Relaxed surfaces of Sc3SiS2 (Immm)

Miller indices refer to the conventional cell with roughly a = 3.7 Å, b = 5.3 Å, c = 11.2 Å. A slab's termination, or an adsorbate's site, needn't be the most stable one. Unless it was free, the lattice is the bulk crystal's, which may come from another functional.

A (103) slab (10 S, 15 Sc and 5 Si atoms), relaxed in PBEsol:
30
Lattice="5.2362 0 0 -2.6181 7.8582 0 0 0 25.394" pbc="T T F"
Si 0 2.669 7.252
S 2.618 0.004 7.414
S 2.618 5.269 7.42
Sc 0 0.018 7.578
Sc 2.618 2.647 7.578
Sc 0 5.263 7.635
Si 0 0.037 10.114
Sc 2.618 0.04 10.109
Sc 0 2.651 10.059
S 2.618 2.66 10.079
S 0 5.266 10.11
Sc 2.618 5.262 10.079
Sc 0 0.106 12.731
S 2.618 0.077 12.726
S 0 2.698 12.668
Sc 2.618 2.669 12.663
Sc 0 5.317 12.697
Si 2.618 5.317 12.697
S 0 0.115 15.315
Sc 2.618 0.124 15.335
Sc 0 2.735 15.285
Si 2.618 2.738 15.28
S 0 5.367 15.284
Sc 2.618 5.371 15.315
Sc 0 0.128 17.816
Sc 2.618 2.757 17.816
Sc 0 5.371 17.759
S 0 2.771 17.98
S 2.618 5.364 17.974
Si 2.618 0.106 18.142

A (010) slab (10 S, 15 Sc and 5 Si atoms), relaxed in PBEsol:
30
Lattice="3.6906 0 0 0 11.1543 0 0 0 25.3725" pbc="T T F"
Si 1.845 5.577 7.286
S 1.845 1.827 7.376
S 1.845 9.327 7.376
Sc 0 0 7.604
Sc 0 3.697 7.589
Sc 0 7.458 7.589
Si 0 0 10.099
Sc 1.845 1.868 10.099
S 0 3.719 10.086
Sc 1.845 5.577 10.052
S 0 7.435 10.086
Sc 1.845 9.287 10.099
Sc 0 0 12.686
S 1.845 1.852 12.686
Sc 0 3.704 12.686
Si 1.845 5.577 12.686
Sc 0 7.45 12.686
S 1.845 9.302 12.686
Si 0 0 15.273
Sc 1.845 1.868 15.274
S 0 3.719 15.287
Sc 1.845 5.577 15.32
S 0 7.435 15.287
Sc 1.845 9.287 15.274
Sc 0 0 17.769
Sc 0 3.697 17.784
Sc 0 7.458 17.784
S 1.845 1.827 17.997
S 1.845 9.327 17.997
Si 1.845 5.577 18.087

A (105) slab (12 S, 18 Sc and 6 Si atoms), relaxed in PBEsol:
36
Lattice="5.2362 0 0 -2.6181 10.7811 0 0 0 25.739" pbc="T T F"
S 0 6.517 7.403
Sc 2.618 6.634 7.568
Si 2.618 9.126 7.927
Sc 0 8.969 8.245
S 2.618 0.732 8.696
Sc 0 0.715 8.953
S 0 3.226 9.3
Sc 2.618 3.147 9.484
Sc 0 5.749 9.923
Si 2.618 5.753 9.963
Sc 2.618 8.317 10.633
S 0 8.309 10.666
S 0 0.051 11.329
Sc 2.618 0.062 11.259
Sc 0 2.626 11.918
Si 2.618 2.606 11.952
S 0 5.16 12.548
Sc 2.618 5.174 12.557
Sc 0 7.673 13.182
S 2.618 7.686 13.191
Si 0 10.241 13.787
Sc 2.618 10.22 13.821
S 0 2.014 14.41
Sc 2.618 2.003 14.48
Sc 0 4.529 15.106
S 2.618 4.538 15.073
Si 0 7.093 15.776
Sc 2.618 7.097 15.816
Sc 0 9.699 16.255
S 2.618 9.621 16.439
Sc 0 1.351 16.786
S 2.618 1.333 17.043
Sc 2.618 3.877 17.494
Si 0 3.72 17.812
Sc 0 6.212 18.171
S 2.618 6.329 18.336
